Relaxed surfaces of Sr6Fe4PbO10Cl6 (P-4m2)

Miller indices refer to the conventional cell with roughly a = 5.6 Å, c = 15.6 Å. A slab's termination, or an adsorbate's site, needn't be the most stable one. Unless it was free, the lattice is the bulk crystal's, which may come from another functional.

A (001) slab (6 Cl, 4 Fe, 10 O, 1 Pb and 6 Sr atoms), relaxed in r2SCAN+U with the first 12 atoms held:
27
Lattice="5.5795 0 0 0 5.5795 0 0 0 28.881" pbc="T T F"
O 0 0 12.623
Sr 0 2.79 12.575
O 2.79 2.79 12.623
Sr 2.79 0 12.672
Fe 0 0 14.495
Fe 2.79 2.79 14.515
O 1.395 1.387 14.766
O 4.184 1.387 14.766
O 1.395 4.193 14.766
O 4.184 4.193 14.766
Sr 0 2.79 16.309
Sr 2.79 0 16.403
Cl 0 0 7.694
Cl 2.79 2.79 7.694
Sr 2.79 0 8.91
Sr 0 2.79 8.888
O 1.391 1.398 10.482
O 4.188 1.398 10.482
O 1.391 4.181 10.482
O 4.188 4.181 10.482
Fe 0 0 10.74
Fe 2.79 2.79 10.742
Cl 2.79 2.79 17.406
Cl 0 0 17.538
Cl 2.79 0 19.793
Cl 0 2.79 19.836
Pb 0 0 20.297

A (001) slab (12 Cl, 8 Fe, 20 O, 2 Pb and 12 Sr atoms), relaxed in r2SCAN+U:
54
Lattice="7.8906 0 0 0 7.8906 0 0 0 31.218" pbc="T T F"
Pb 0 0 7.798
Cl 1.802 1.802 8.442
Cl 6.089 6.089 8.442
Cl 0 0 10.626
Cl 3.945 3.945 10.72
Cl 3.945 0 10.755
Cl 0 3.945 10.755
Sr 1.988 1.988 11.82
Sr 5.903 5.903 11.82
Sr 5.898 1.993 11.935
Sr 1.993 5.898 11.935
O 1.966 0.006 13.447
O 0.006 1.966 13.447
O 7.884 5.925 13.447
O 5.925 7.884 13.447
O 3.938 1.974 13.486
O 1.974 3.938 13.486
O 5.916 3.953 13.486
O 3.953 5.916 13.486
Fe 0 0 13.735
Fe 3.945 0 13.72
Fe 0 3.945 13.72
Fe 3.945 3.945 13.733
O 0 0 15.605
O 3.945 0 15.609
Sr 1.972 1.972 15.551
O 0 3.945 15.609
O 3.945 3.945 15.613
Sr 5.919 5.919 15.551
Sr 5.918 1.973 15.667
Sr 1.973 5.918 15.667
Fe 0 0 17.485
Fe 3.945 0 17.498
Fe 0 3.945 17.498
Fe 3.945 3.945 17.483
O 5.92 0.007 17.732
O 7.883 1.971 17.732
O 0.007 5.92 17.732
O 1.971 7.883 17.732
O 3.952 1.98 17.771
O 5.911 3.939 17.771
O 1.98 3.952 17.771
O 3.939 5.911 17.771
Sr 1.952 1.952 19.283
Sr 5.938 5.938 19.283
Sr 5.933 1.957 19.398
Sr 1.957 5.933 19.398
Cl 0 0 20.498
Cl 3.945 0 20.462
Cl 0 3.945 20.462
Cl 3.945 3.945 20.592
Cl 5.748 2.143 22.775
Cl 2.143 5.748 22.775
Pb 3.945 3.945 23.418
